Relaxed structures from a DFT study of Ti on Si's site in SiC (P63mc)

They can include metastable forms and reference structures, such as a clean host or a free molecule. Learned potentials proposed many of the starting structures, and made any amorphous part.

A periodic cell (C48Si47Ti), relaxed in r2SCAN:
96
Lattice="0 0 10.0772 9.2335 5.3309 0 0 10.6619 0" pbc="T T T"
Si 1.55 2.684 0.001
Si 4.617 2.666 0
Si 3.079 5.331 0.004
Si 6.133 5.332 0
Si 1.553 7.976 0
Si 7.683 8.019 0
Si 3.101 10.663 0.001
Si 6.157 10.663 0.004
Si 7.684 13.307 0.001
C 1.54 2.668 1.889
C 4.616 2.665 1.888
C 0 5.332 1.887
C 3.078 5.331 1.89
C 6.151 5.331 1.89
C 1.542 7.993 1.889
C 4.618 7.997 1.887
C 7.694 8.001 1.889
C 3.081 10.661 1.889
C 6.155 10.662 1.89
C 7.691 13.325 1.89
C -0.001 0 1.963
Si 3.077 1.776 2.519
Si 1.538 4.445 2.52
Si 4.612 4.441 2.521
Si 7.686 4.438 2.527
Si 3.08 7.106 2.52
Si 6.155 7.108 2.518
Si 9.232 7.115 2.526
Si 1.544 9.769 2.526
Si 4.618 9.772 2.52
Si 7.693 9.777 2.521
Si 6.151 12.437 2.521
Si 9.232 12.438 2.518
C 0 1.784 4.423
C 3.076 1.776 4.413
C 1.539 4.447 4.412
C 4.613 4.441 4.413
C 7.687 4.438 4.423
C -0.001 7.109 4.412
C 3.082 7.107 4.412
C 6.157 7.108 4.412
C 1.544 9.77 4.423
C 4.62 9.771 4.412
C 7.695 9.778 4.413
C 6.151 12.438 4.413
Si -0.001 0 5.039
Si 1.54 2.671 5.037
Si 4.615 2.665 5.039
Si 0.001 5.333 5.039
Si 3.078 5.332 5.038
Si 6.151 5.33 5.037
Si 1.543 7.993 5.036
Si 4.619 7.996 5.039
Si 7.694 8.003 5.036
Si 3.083 10.66 5.036
Si 6.156 10.662 5.038
Si 7.69 13.324 5.037
C -0.001 0 6.945
C 1.54 2.673 6.921
C 4.615 2.665 6.927
C 0.001 5.333 6.927
C 3.078 5.33 6.925
C 6.148 5.328 6.92
C 1.545 7.991 6.92
C 4.618 7.996 6.927
C 7.694 8.005 6.92
C 3.085 10.659 6.92
C 6.155 10.663 6.925
C 7.688 13.322 6.921
Si 1.559 0.9 7.545
Si 7.675 6.232 7.543
Si 0.001 8.862 7.543
Si 0.001 3.556 7.556
Si 3.08 3.557 7.56
Si 6.155 3.554 7.556
Si 1.542 6.217 7.56
Si 4.614 6.22 7.56
Si 3.08 8.884 7.556
Si 6.155 8.889 7.559
Si 7.694 11.548 7.56
Si 4.62 11.551 7.56
C 1.643 0.948 9.413
C 7.588 6.284 9.411
C 0.003 8.762 9.412
C 0.001 3.557 9.451
C 3.09 3.566 9.455
C 6.157 3.555 9.451
C 1.549 6.204 9.454
C 4.6 6.221 9.454
C 3.081 8.885 9.451
C 6.147 8.902 9.453
C 7.689 11.535 9.454
C 4.633 11.554 9.455
Ti 9.23 5.33 10.023
Si 0 5.332 10.076
Si 4.618 7.996 10.076

A periodic cell (C48Si47Ti, charge -2), relaxed in r2SCAN:
96
Lattice="0 0 10.0772 9.2335 5.3309 0 0 10.6619 0" pbc="T T T"
Ti 0.036 0.025 0.045
Si 1.544 2.688 0.009
Si 4.617 2.666 0
Si 3.078 5.34 0.014
Si 4.616 7.995 0.009
Si 3.106 10.658 0.007
Si 6.161 10.66 0.014
Si 9.231 10.664 0.007
C 1.548 2.678 1.901
C 4.618 2.667 1.891
C 0.004 5.334 1.896
C 3.083 5.333 1.897
C 6.153 5.334 1.893
C 1.546 7.994 1.895
C 4.622 7.999 1.897
C 7.695 8.004 1.896
C 3.092 10.663 1.9
C 6.16 10.666 1.898
C 7.697 13.323 1.894
C 0.027 10.674 2.056
Si 0.005 1.788 2.532
Si 3.073 1.777 2.522
Si 1.544 4.446 2.513
Si 4.612 4.447 2.517
Si 3.084 7.102 2.515
Si 6.151 7.105 2.52
Si 1.551 9.771 2.541
Si 4.624 9.774 2.512
Si 7.69 9.782 2.518
Si 6.158 12.435 2.515
Si 9.226 12.44 2.521
Si 7.697 15.105 2.499
C 3.063 1.769 4.419
C 1.528 4.443 4.415
C 4.601 4.432 4.413
C 7.676 4.433 4.418
C 3.073 7.099 4.416
C 6.148 7.101 4.42
C 9.222 7.119 4.435
C 1.543 9.758 4.44
C 4.612 9.765 4.415
C 7.684 9.774 4.418
C 6.138 12.431 4.413
C 9.223 12.437 4.42
Si 1.529 2.67 5.044
Si 4.605 2.659 5.042
Si 3.071 5.326 5.043
Si 6.145 5.319 5.038
Si 9.227 5.328 5.043
Si 1.538 7.987 5.048
Si 4.613 7.991 5.045
Si 7.686 8 5.047
Si 3.078 10.652 5.045
Si 6.148 10.659 5.043
Si 9.226 10.662 5.045
Si 7.679 13.325 5.038
C 0.003 0.001 6.946
C 1.538 2.677 6.925
C 4.612 2.663 6.928
C 0 5.335 6.932
C 3.08 5.332 6.931
C 6.147 5.325 6.917
C 1.547 7.989 6.928
C 4.62 7.995 6.933
C 7.692 8.007 6.927
C 3.089 10.656 6.926
C 6.158 10.664 6.931
C 7.685 13.323 6.918
Si 1.564 0.902 7.566
Si 3.079 3.555 7.574
Si 6.152 3.552 7.557
Si 1.54 6.218 7.573
Si 4.62 6.219 7.58
Si 7.672 6.227 7.563
Si 3.079 8.882 7.568
Si 6.156 8.888 7.575
Si 9.231 8.887 7.567
Si 4.619 11.551 7.572
Si 7.696 11.554 7.581
Si 9.23 14.193 7.566
C 6.146 3.549 9.444
C 7.571 6.285 9.398
C 1.685 11.633 9.411
C 9.228 14.078 9.402
C 0 3.564 9.458
C 3.087 3.575 9.465
C 1.548 6.203 9.462
C 4.605 6.22 9.472
C 3.086 8.881 9.459
C 6.148 8.902 9.465
C 7.688 11.54 9.473
C 4.64 11.55 9.463
Si 6.173 5.321 10.074
Si 1.544 7.983 10.075
Si 7.69 8.002 10.076
Si 7.694 13.348 10.075

A periodic cell (C48Si47Ti, charge -2, atomic moments summing to 1 μB), relaxed in r2SCAN:
96
Lattice="0 0 10.0772 9.2335 5.3309 0 0 10.6619 0" pbc="T T T"
C 1.544 2.674 1.884
C 4.617 2.665 1.882
C 0.005 5.334 1.882
C 3.08 5.332 1.886
C 6.148 5.335 1.886
C 1.548 7.997 1.885
C 4.622 7.999 1.881
C 7.699 8.003 1.885
C 3.088 10.662 1.884
C 6.158 10.663 1.886
C 7.694 13.318 1.887
C 0.014 0.008 1.996
Si 0.009 1.766 2.52
Si 3.071 1.774 2.51
Si 1.54 4.444 2.507
Si 4.615 4.446 2.512
Si 7.706 4.449 2.484
Si 3.084 7.106 2.509
Si 6.157 7.105 2.51
Si 1.534 9.788 2.521
Si 4.619 9.774 2.506
Si 7.696 9.78 2.51
Si 6.158 12.437 2.512
Si 9.231 12.442 2.51
C 3.073 1.774 4.407
C 1.538 4.449 4.404
C 4.611 4.436 4.406
C 7.681 4.434 4.41
C 0.002 7.111 4.407
C 3.086 7.104 4.404
C 6.16 7.107 4.407
C 9.229 7.12 4.425
C 1.548 9.764 4.426
C 4.621 9.769 4.404
C 7.695 9.782 4.404
C 6.147 12.436 4.406
Si 1.536 2.672 5.032
Si 4.612 2.662 5.035
Si 0.001 5.337 5.035
Si 3.081 5.33 5.033
Si 6.154 5.325 5.028
Si 9.231 5.329 5.037
Si 1.549 7.992 5.033
Si 4.623 7.993 5.035
Si 7.696 8.006 5.033
Si 3.083 10.656 5.033
Si 6.157 10.664 5.033
Si 7.689 13.328 5.028
C 0.005 0.002 6.944
C 1.54 2.681 6.911
C 4.618 2.666 6.92
C 0 5.333 6.922
C 3.08 5.329 6.917
C 6.145 5.328 6.907
C 1.549 7.985 6.91
C 4.619 7.994 6.922
C 7.69 8.01 6.91
C 3.092 10.655 6.911
C 6.156 10.664 6.917
C 7.686 13.318 6.907
Si 7.671 6.232 7.548
Si 9.232 14.187 7.547
Si 1.57 0.906 7.556
Si 0.001 3.554 7.553
Si 3.081 3.557 7.559
Si 6.163 3.557 7.554
Si 1.546 6.214 7.556
Si 4.616 6.218 7.561
Si 3.079 8.884 7.554
Si 6.155 8.893 7.556
Si 7.694 11.55 7.561
Si 4.622 11.551 7.559
C 1.675 0.967 9.396
C 6.145 3.548 9.441
C 1.552 6.185 9.448
C 7.529 6.33 9.377
C 0.013 8.683 9.377
C 3.08 8.883 9.448
C 6.133 8.914 9.448
C 9.232 8.887 9.448
C 3.089 3.571 9.451
C 4.598 6.217 9.456
C 7.683 11.534 9.456
C 4.637 11.552 9.45
Ti 9.175 15.954 9.977
Si 1.551 2.668 10.067
Si 4.613 2.664 10.066
Si 3.081 5.329 10.075
Si 6.164 5.327 10.07
Si 1.551 7.96 10.066
Si 4.612 7.994 10.067
Si 7.669 8.023 10.065
Si 3.087 10.672 10.067
Si 6.154 10.666 10.074
Si 9.229 10.66 10.067
Si 7.694 13.335 10.071

A periodic cell (C48Si47Ti, charge -1, atomic moments summing to 0.7 μB), relaxed in r2SCAN:
96
Lattice="0 0 10.0772 9.2335 5.3309 0 0 10.6619 0" pbc="T T T"
Si 3.079 5.332 0.003
Si 6.156 10.663 0.003
C 1.538 2.669 1.887
C 4.615 2.666 1.884
C 0 5.332 1.886
C 3.078 5.33 1.89
C 6.151 5.33 1.885
C 1.543 7.993 1.887
C 4.617 7.996 1.886
C 7.693 8.002 1.887
C 3.079 10.659 1.886
C 6.155 10.663 1.89
C 7.691 13.324 1.886
C 9.232 5.329 2.028
Si 3.074 1.775 2.512
Si 1.538 4.444 2.513
Si 4.613 4.442 2.514
Si 7.684 4.437 2.533
Si 3.078 7.105 2.515
Si 6.154 7.107 2.513
Si 9.228 7.114 2.533
Si 1.541 9.766 2.534
Si 4.617 9.772 2.513
Si 7.691 9.776 2.515
Si 6.153 12.437 2.514
Si 9.23 12.439 2.513
C 3.074 1.775 4.409
C 1.537 4.448 4.408
C 4.611 4.439 4.409
C 7.683 4.436 4.433
C 3.08 7.105 4.41
C 6.155 7.106 4.41
C 9.231 7.119 4.431
C 1.547 9.766 4.431
C 4.62 9.77 4.408
C 7.693 9.777 4.411
C 6.149 12.436 4.409
C 9.231 12.44 4.411
Si 0 0 5.047
Si 1.538 2.674 5.035
Si 4.613 2.664 5.036
Si -0.001 5.334 5.038
Si 3.077 5.331 5.037
Si 6.148 5.328 5.04
Si 1.543 7.991 5.041
Si 4.619 7.994 5.038
Si 7.692 8.002 5.041
Si 3.084 10.657 5.036
Si 6.155 10.662 5.036
Si 7.687 13.323 5.04
C 0.003 0.001 6.949
C 1.541 2.68 6.914
C 4.616 2.665 6.924
C 0 5.331 6.925
C 3.079 5.331 6.923
C 6.146 5.327 6.919
C 1.543 7.988 6.921
C 4.617 7.996 6.926
C 7.69 8.005 6.921
C 3.092 10.657 6.914
C 6.157 10.663 6.922
C 7.686 13.321 6.919
Si 1.569 0.905 7.546
Si 0 3.553 7.557
Si 3.081 3.558 7.561
Si 6.158 3.555 7.557
Si 1.541 6.215 7.563
Si 4.615 6.22 7.565
Si 7.673 6.228 7.564
Si 3.077 8.884 7.557
Si 6.153 8.889 7.563
Si 7.694 11.548 7.565
Si 4.621 11.551 7.561
Si 9.23 14.193 7.564
C 1.686 0.973 9.386
C 6.158 3.555 9.45
C 7.565 6.298 9.405
C 0.003 8.733 9.405
C 0 3.556 9.451
C 3.095 3.572 9.454
C 1.55 6.19 9.454
C 4.593 6.224 9.457
C 3.079 8.884 9.451
C 6.136 8.91 9.454
C 7.686 11.528 9.457
C 4.64 11.557 9.454
Si 1.554 2.684 10.068
Si 4.621 2.668 10.071
Si 6.147 5.339 10.063
Si 1.545 7.968 10.067
Si 4.612 7.996 10.073
Si 7.673 8.015 10.067
Ti 0.034 10.68 10.075
Si 3.103 10.666 10.067
Si 9.23 10.659 10.073
Si 7.697 13.316 10.063

A periodic cell (C48Si47Ti), relaxed in r2SCAN:
96
Lattice="0 0 10.0772 9.2335 5.3309 0 0 10.6619 0" pbc="T T T"
Si 4.62 2.667 -0.001
Si 0 5.33 0
Si 3.082 5.332 -0.001
Si 6.157 5.331 0
Si 1.539 7.992 -0.001
Si 4.613 7.998 0
Si 3.077 10.662 0
Si 6.152 10.664 -0.001
Si 7.695 13.323 -0.001
C 1.624 2.714 1.853
C -0.001 5.332 1.889
C 3.086 5.339 1.888
C 6.155 5.331 1.89
C 1.544 7.982 1.887
C 4.599 7.998 1.888
C 7.601 8.051 1.853
C 0.001 10.555 1.853
C 3.079 10.66 1.888
C 6.146 10.675 1.887
C 4.628 13.33 1.888
C 7.688 13.312 1.888
Si 4.615 4.442 2.518
Si 1.548 4.455 2.518
Si 3.077 7.107 2.519
Si 6.132 7.11 2.519
Ti 9.227 7.105 2.518
Si 1.547 9.753 2.518
Si 4.615 9.772 2.517
Si 7.681 9.791 2.518
Si 3.094 12.44 2.518
Si 6.154 12.438 2.519
Si 9.231 12.438 2.518
Si 7.685 15.084 2.519
C 1.541 4.444 4.414
C 4.616 4.442 4.413
C -0.001 7.108 4.412
C 3.077 7.107 4.412
C 6.15 7.109 4.415
C 1.54 9.768 4.414
C 4.616 9.773 4.412
C 7.691 9.777 4.414
C 3.081 12.439 4.414
C 6.154 12.439 4.412
C 7.692 15.099 4.415
C 9.231 7.107 4.509
Si 1.55 2.672 5.05
Si 0.001 5.332 5.037
Si 3.08 5.333 5.038
Si 6.155 5.33 5.038
Si 1.54 7.992 5.038
Si 4.613 7.997 5.038
Si 7.682 8.004 5.049
Si 0 10.647 5.05
Si 3.079 10.661 5.037
Si 6.153 10.665 5.038
Si 4.62 13.328 5.038
Si 7.693 13.323 5.038
C 1.548 2.67 6.936
C 0 5.331 6.924
C 3.081 5.333 6.924
C 6.156 5.331 6.925
C 1.54 7.992 6.924
C 4.613 7.997 6.925
C 7.686 8.002 6.936
C 0.001 10.651 6.937
C 3.078 10.661 6.924
C 6.153 10.664 6.924
C 4.62 13.328 6.924
C 7.693 13.323 6.924
Si 0.001 3.555 7.556
Si 3.088 3.559 7.556
Si 1.541 6.217 7.558
Si 4.619 6.221 7.558
Si 7.695 6.219 7.556
Si 0.001 8.874 7.555
Si 3.076 8.884 7.557
Si 6.148 8.89 7.555
Si 1.542 11.55 7.556
Si 7.694 11.548 7.558
Si 4.616 11.552 7.557
Si 6.159 14.216 7.557
C 3.091 3.56 9.442
C 0.001 8.872 9.442
C 6.145 8.892 9.442
C 1.541 11.55 9.45
C 0.001 3.555 9.45
C 1.541 6.216 9.452
C 4.62 6.222 9.453
C 7.696 6.22 9.451
C 3.076 8.886 9.452
C 7.695 11.547 9.452
C 4.615 11.553 9.452
C 6.16 14.217 9.452
Si 1.55 2.671 10.06
Si 7.683 8.004 10.059
Si 0.001 10.648 10.06

A periodic cell (C48Si47Ti, charge -2, atomic moments summing to 0.9 μB), relaxed in r2SCAN:
96
Lattice="0 0 10.0772 9.2335 5.3309 0 0 10.6619 0" pbc="T T T"
Si 4.633 2.675 0.002
Si 0.006 5.326 0.003
Si 3.094 5.339 0.002
Si 6.169 5.338 0.006
Si 1.544 7.991 0.001
Si 4.622 8.006 0.004
Si 7.685 7.997 0.007
Si 3.077 10.669 0.002
Si 6.154 10.669 0.001
Si 7.706 13.326 0.004
Si 9.229 15.984 0.006
C 1.686 2.75 1.831
C 7.575 8.057 1.842
C 9.227 15.859 1.841
C -0.001 5.323 1.891
C 6.157 5.331 1.892
C 3.094 5.352 1.886
C 1.548 7.97 1.887
C 4.594 8.006 1.889
C 3.072 10.665 1.89
C 6.138 10.682 1.887
C 4.644 13.329 1.886
C 7.692 13.303 1.889
Ti 0.037 1.798 2.534
Si 3.095 1.793 2.512
Si 1.561 4.449 2.513
Si 4.617 4.442 2.513
Si 3.078 7.11 2.514
Si 6.142 7.119 2.504
Si 1.528 9.748 2.514
Si 4.607 9.775 2.514
Si 7.667 9.777 2.514
Si 6.159 12.438 2.514
Si 9.23 12.429 2.515
Si 7.698 15.088 2.504
C 3.067 1.775 4.413
C 1.532 4.434 4.413
C 4.609 4.438 4.409
C 3.069 7.101 4.41
C 6.138 7.106 4.408
C 1.524 9.764 4.414
C 4.602 9.77 4.41
C 7.678 9.765 4.414
C 6.146 12.434 4.41
C 9.224 12.428 4.411
C 7.684 15.091 4.407
C 9.213 7.097 4.574
Si 4.609 2.662 5.036
Si 3.071 5.325 5.036
Si 6.154 5.33 5.032
Si 1.531 7.989 5.033
Si 4.607 7.992 5.033
Si 9.226 10.649 5.035
Si 3.063 10.662 5.035
Si 6.145 10.659 5.033
Si 7.687 13.321 5.033
Si 1.523 2.657 5.054
Si 9.215 5.327 5.062
Si 7.682 7.983 5.062
C 1.553 2.673 6.948
C 4.623 2.668 6.921
C -0.001 5.328 6.922
C 3.083 5.333 6.922
C 6.157 5.331 6.919
C 1.539 7.988 6.92
C 4.609 7.997 6.923
C 7.677 8.007 6.949
C 0.001 10.642 6.949
C 3.076 10.662 6.922
C 6.149 10.666 6.919
C 7.692 13.32 6.922
Si 1.539 0.889 7.562
Si 0 3.553 7.562
Si 3.092 3.56 7.556
Si 1.541 6.214 7.552
Si 4.622 6.222 7.554
Si 7.696 6.22 7.557
Si 0.004 8.871 7.559
Si 3.074 8.886 7.555
Si 6.145 8.894 7.56
Si 7.694 11.546 7.555
Si 4.614 11.554 7.552
Si 6.162 14.218 7.554
C 3.111 3.572 9.436
C 1.55 6.215 9.449
C 7.7 6.222 9.447
C 0.013 8.869 9.438
C 6.148 8.904 9.438
C 4.619 11.561 9.449
C 1.544 0.893 9.454
C 0.006 3.556 9.454
C 4.633 6.23 9.45
C 3.08 8.891 9.451
C 7.702 11.548 9.451
C 6.174 14.224 9.45
Si 1.566 2.681 10.066

A periodic cell (C48Si47Ti, charge -1, atomic moments summing to 0.6 μB), relaxed in r2SCAN:
96
Lattice="0 0 10.0772 9.2335 5.3309 0 0 10.6619 0" pbc="T T T"
Si 6.162 5.334 0.003
Si 1.537 7.987 0.002
Si 4.612 8.002 0.003
Si 7.674 7.999 0.004
Si 3.07 10.663 0.003
Si 6.147 10.665 0.002
Si 9.231 10.654 0.003
Si 7.698 13.32 0.003
Si 9.226 15.973 0.003
C 1.67 2.74 1.827
C 7.585 8.06 1.846
C 0.001 10.536 1.846
C 3.096 5.346 1.886
C 6.16 5.333 1.89
C 1.548 7.968 1.887
C 4.596 8.003 1.889
C 3.074 10.662 1.89
C 6.136 10.685 1.888
C 9.232 10.658 1.89
C 4.64 13.335 1.886
C 7.691 13.306 1.889
Si 4.623 4.446 2.514
Si 1.558 4.455 2.508
Si 3.08 7.108 2.516
Si 6.144 7.121 2.503
Si 1.534 9.746 2.511
Si 4.609 9.775 2.515
Si 7.668 9.782 2.511
Si 3.099 12.449 2.507
Si 6.157 12.441 2.516
Si 9.231 12.431 2.515
Si 7.701 15.088 2.504
Ti 0.04 1.8 2.558
C 3.076 1.779 4.411
C 1.54 4.44 4.411
C 4.617 4.443 4.41
C 3.076 7.106 4.41
C 6.149 7.11 4.41
C 1.535 9.767 4.414
C 4.612 9.774 4.411
C 7.687 9.773 4.414
C 6.154 12.438 4.41
C 9.232 12.434 4.411
C 7.693 15.097 4.41
C 9.218 7.1 4.581
Si 4.618 2.666 5.032
Si 3.079 5.331 5.032
Si 6.16 5.333 5.031
Si 1.539 7.992 5.033
Si 4.614 7.996 5.032
Si 3.072 10.662 5.032
Si 6.152 10.663 5.033
Si 9.231 10.656 5.032
Si 7.693 13.325 5.032
Si 1.536 2.664 5.056
Si 7.684 7.993 5.062
Si 9.225 15.986 5.061
C 1.552 2.672 6.945
C 3.082 5.334 6.919
C 6.157 5.331 6.921
C 1.539 7.989 6.921
C 4.611 7.998 6.921
C 7.677 8.006 6.949
C 0 10.641 6.949
C 3.074 10.662 6.923
C 6.149 10.665 6.921
C 9.232 10.659 6.923
C 4.622 13.329 6.919
C 7.693 13.321 6.921
Si 3.091 3.561 7.553
Si 1.541 6.214 7.555
Si 4.621 6.223 7.554
Si 7.696 6.219 7.562
Si 0.002 8.869 7.561
Si 3.074 8.885 7.555
Si 6.144 8.894 7.561
Si 9.231 8.883 7.563
Si 1.537 11.548 7.563
Si 7.693 11.546 7.556
Si 4.614 11.554 7.554
Si 6.161 14.217 7.554
C 3.099 3.566 9.432
C 1.541 6.211 9.45
C 0.004 8.862 9.44
C 3.072 8.886 9.45
C 6.138 8.899 9.44
C 4.611 11.556 9.45
C 6.165 14.217 9.45
C 1.535 0.887 9.453
C 4.623 6.226 9.45
C 7.695 6.219 9.453
C 9.231 8.882 9.453
C 7.693 11.543 9.45
Si 1.558 2.676 10.059
Si 4.623 2.671 10.076
Si 3.086 5.333 10.076

A periodic cell (C48Si47Ti, charge -1, atomic moments summing to 0.7 μB), relaxed in r2SCAN:
96
Lattice="0 0 10.0772 9.2335 5.3309 0 0 10.6619 0" pbc="T T T"
Si 1.558 2.681 0.005
Si 4.615 2.677 0.004
Si 3.079 5.339 0.012
Si 6.138 5.357 0.008
Si 1.549 7.971 0.009
Si 4.611 8.011 0.004
Si 7.665 8.033 0.006
Si 3.082 10.692 0.005
Si 6.149 10.676 0.011
Si 9.232 10.667 0.005
Si 7.688 13.309 0.01
C 1.534 2.679 1.898
C 4.611 2.676 1.895
C 3.074 5.341 1.9
C 6.146 5.341 1.9
C 1.541 8.005 1.902
C 4.615 8.006 1.895
C 7.694 8.012 1.899
C 3.077 10.671 1.897
C 6.151 10.672 1.9
C 9.23 10.675 1.896
C 7.684 13.333 1.902
C 9.223 5.333 1.981
Si 3.068 1.784 2.52
Si 1.533 4.453 2.524
Si 4.611 4.452 2.526
Si 7.697 4.458 2.533
Si 3.076 7.118 2.527
Si 6.155 7.117 2.523
Si 9.231 7.097 2.526
Si 1.522 9.795 2.528
Si 4.612 9.783 2.524
Si 7.691 9.786 2.526
Si 6.147 12.447 2.527
Si 9.228 12.453 2.525
C 3.072 1.785 4.418
C 4.607 4.448 4.419
C 7.678 4.443 4.441
C 1.533 4.458 4.417
C 3.08 7.114 4.419
C 6.153 7.116 4.42
C 9.228 7.123 4.435
C 1.542 9.775 4.437
C 4.617 9.779 4.417
C 7.691 9.79 4.418
C 6.145 12.445 4.42
C 9.229 12.45 4.422
Si 1.534 2.682 5.04
Si 4.609 2.674 5.046
Si 3.074 5.34 5.044
Si 6.146 5.335 5.044
Si 1.542 8.003 5.044
Si 4.617 8.004 5.047
Si 7.692 8.013 5.04
Si 3.079 10.667 5.042
Si 6.152 10.671 5.044
Si 9.23 10.675 5.047
Si 7.683 13.333 5.046
Si 9.228 5.337 5.056
C 1.539 2.691 6.919
C 4.613 2.676 6.934
C 3.077 5.342 6.929
C 6.14 5.339 6.924
C 1.548 7.996 6.923
C 4.614 8.007 6.935
C 7.688 8.024 6.918
C 3.087 10.669 6.92
C 6.152 10.674 6.929
C 9.231 10.674 6.935
C 7.682 13.328 6.926
C 9.229 5.342 6.972
Si 1.569 0.92 7.564
Si 3.079 3.569 7.57
Si 6.156 3.567 7.568
Si 1.542 6.226 7.571
Si 4.611 6.231 7.573
Si 7.659 6.253 7.562
Si 0 8.858 7.561
Si 3.075 8.899 7.566
Si 6.152 8.902 7.568
Si 9.232 8.895 7.566
Si 4.618 11.562 7.57
Si 7.69 11.556 7.572
C 1.674 0.986 9.402
C 7.533 6.34 9.399
C 0.006 8.689 9.4
C 3.093 3.585 9.462
C 6.159 3.569 9.463
C 1.553 6.199 9.464
C 4.59 6.235 9.466
C 3.074 8.9 9.461
C 6.131 8.927 9.46
C 9.232 8.894 9.462
C 7.682 11.533 9.466
C 4.637 11.566 9.462
Ti 9.191 15.959 9.942

A periodic cell (C92Si91Ti), relaxed in r2SCAN:
184
Lattice="1.5389 7.9964 10.0772 10.7724 7.9964 0 -9.2335 10.6619 0" pbc="T T T"
Si -3.082 5.342 0
Si 0 5.334 0
Si 3.083 5.342 0.001
Si -4.617 7.997 -0.001
Si -1.539 7.997 0
Si 1.535 7.997 0
Si 4.606 7.999 0.001
Si -6.126 10.665 -0.001
Si -3.067 10.658 0
Si 0.003 10.66 0
Si -4.613 13.329 -0.001
Si -1.544 13.317 0
Si 4.623 13.318 0
C 1.541 2.669 1.888
C 0 5.332 1.889
C 3.079 5.334 1.89
C -4.616 7.997 1.888
C -1.538 7.997 1.889
C 1.538 7.996 1.889
C 4.613 7.997 1.889
C 7.691 7.996 1.887
C -6.151 10.662 1.889
C -3.075 10.661 1.888
C 0.002 10.661 1.889
C 3.078 10.661 1.888
C 6.157 10.662 1.887
C 9.231 10.666 1.888
C -4.616 13.327 1.888
C -1.541 13.324 1.888
C 1.539 13.326 1.886
C 4.619 13.325 1.888
C 7.694 13.331 1.888
C -3.079 15.992 1.887
C -0.002 15.988 1.888
C 3.08 15.988 1.888
C 1.539 18.658 1.972
Si -1.541 4.446 2.52
Si 1.54 4.444 2.52
Si -3.078 7.109 2.52
Si 0.001 7.109 2.521
Si 3.076 7.109 2.522
Si 6.153 7.107 2.518
Si -4.613 9.773 2.521
Si -1.538 9.773 2.52
Si 1.54 9.772 2.52
Si 4.618 9.774 2.518
Si 7.694 9.774 2.52
Si 10.772 9.782 2.528
Si -6.154 12.439 2.52
Si -3.078 12.437 2.52
Si 0 12.439 2.518
Si 3.079 12.439 2.517
Si 6.157 12.438 2.52
Si -4.616 15.104 2.518
Si -1.541 15.101 2.519
Si 1.539 15.102 2.519
Si 4.619 15.101 2.52
Si -0.008 17.765 2.527
Si 3.086 17.765 2.528
C 1.539 4.443 4.413
C 0 7.109 4.417
C 3.076 7.109 4.418
C -4.615 9.774 4.415
C -1.538 9.774 4.413
C 1.539 9.773 4.417
C 4.617 9.774 4.412
C 7.694 9.772 4.415
C -6.157 12.438 4.415
C -3.078 12.438 4.414
C 0 12.441 4.411
C 3.077 12.441 4.411
C 6.156 12.438 4.414
C 9.231 12.44 4.412
C -4.616 15.103 4.412
C -1.54 15.103 4.413
C 1.538 15.105 4.414
C 4.617 15.104 4.414
C 7.693 15.105 4.412
C -3.079 17.769 4.411
C -0.008 17.765 4.422
C 3.085 17.765 4.423
C 1.538 20.444 4.423
Si -0.003 5.329 5.034
Si -1.542 7.996 5.034
Si 1.539 7.997 5.047
Si 4.619 7.996 5.033
Si -3.077 10.662 5.039
Si 0 10.666 5.033
Si 3.079 10.666 5.033
Si 6.156 10.662 5.039
Si 9.231 10.664 5.041
Si -4.617 13.326 5.038
Si -1.54 13.328 5.037
Si 1.539 13.329 5.037
Si 4.617 13.328 5.037
Si 7.693 13.328 5.037
Si -6.154 15.991 5.034
Si -3.078 15.992 5.036
Si -0.002 15.991 5.041
Si 3.079 15.991 5.041
Si 6.154 15.993 5.038
Si -1.541 18.657 5.041
Si 1.539 18.658 5.033
Si 4.619 18.657 5.043
Si 3.078 21.326 5.043
C -3.077 10.662 6.928
C -0.002 10.671 6.917
C 3.08 10.671 6.917
C 6.156 10.662 6.928
C -4.614 13.325 6.926
C -1.539 13.331 6.925
C 1.539 13.329 6.926
C 4.617 13.331 6.925
C 7.693 13.328 6.926
C 10.766 13.322 6.918
C -6.148 15.987 6.918
C -3.077 15.993 6.924
C 0 15.992 6.928
C 3.077 15.992 6.929
C 6.152 15.993 6.925
C 9.225 15.991 6.918
C -4.607 18.656 6.917
C -1.537 18.657 6.927
C 1.54 18.657 6.925
C 4.618 18.658 6.929
C -0.003 21.322 6.928
C 3.079 21.324 6.931
C 1.539 7.997 6.953
Si -0.025 8.9 7.544
Si 3.103 8.9 7.543
Si -7.694 16.853 7.544
Si -1.541 11.556 7.558
Si 1.539 11.552 7.553
Si 4.619 11.557 7.558
Si 7.694 11.551 7.559
Si -3.078 14.217 7.557
Si 0 14.217 7.559
Si 3.077 14.216 7.559
Si 6.154 14.218 7.558
Si 9.232 14.215 7.553
Si -4.615 16.881 7.553
Si -1.538 16.881 7.559
Si 1.538 16.881 7.558
Si 4.614 16.881 7.559
Si 7.688 16.881 7.558
Si -3.072 19.546 7.559
Si 0.001 19.545 7.558
Si 3.078 19.545 7.559
Si 6.157 19.546 7.56
Si 1.535 22.208 7.559
Si 4.621 22.207 7.559
C 3.194 8.953 9.407
C 1.539 11.554 9.449
C 9.232 14.215 9.449
C -4.615 16.882 9.449
C 10.658 16.948 9.408
C 3.077 24.746 9.409
C -1.55 11.573 9.453
C 4.63 11.572 9.453
C -3.08 14.22 9.452
C 0 14.218 9.454
C 3.078 14.217 9.454
C 6.156 14.223 9.453
C -1.539 16.879 9.453
C 1.537 16.881 9.454
C 4.609 16.88 9.454
C 7.673 16.882 9.453
C -3.052 19.547 9.454
C 0.005 19.54 9.453
C 3.08 19.543 9.453
C 6.157 19.543 9.453
C -1.538 22.213 9.453
C 1.527 22.191 9.453
C 4.629 22.191 9.453
Ti 1.541 7.999 10.022
Si -0.015 10.686 10.075
Si 3.094 10.686 10.075
Si 7.692 13.327 10.076
Si 9.206 15.994 10.075
Si 4.617 18.656 10.076
Si 7.694 18.659 10.076
Si 3.078 21.318 10.075
Si 1.526 23.964 10.076
Si 4.629 23.964 10.076
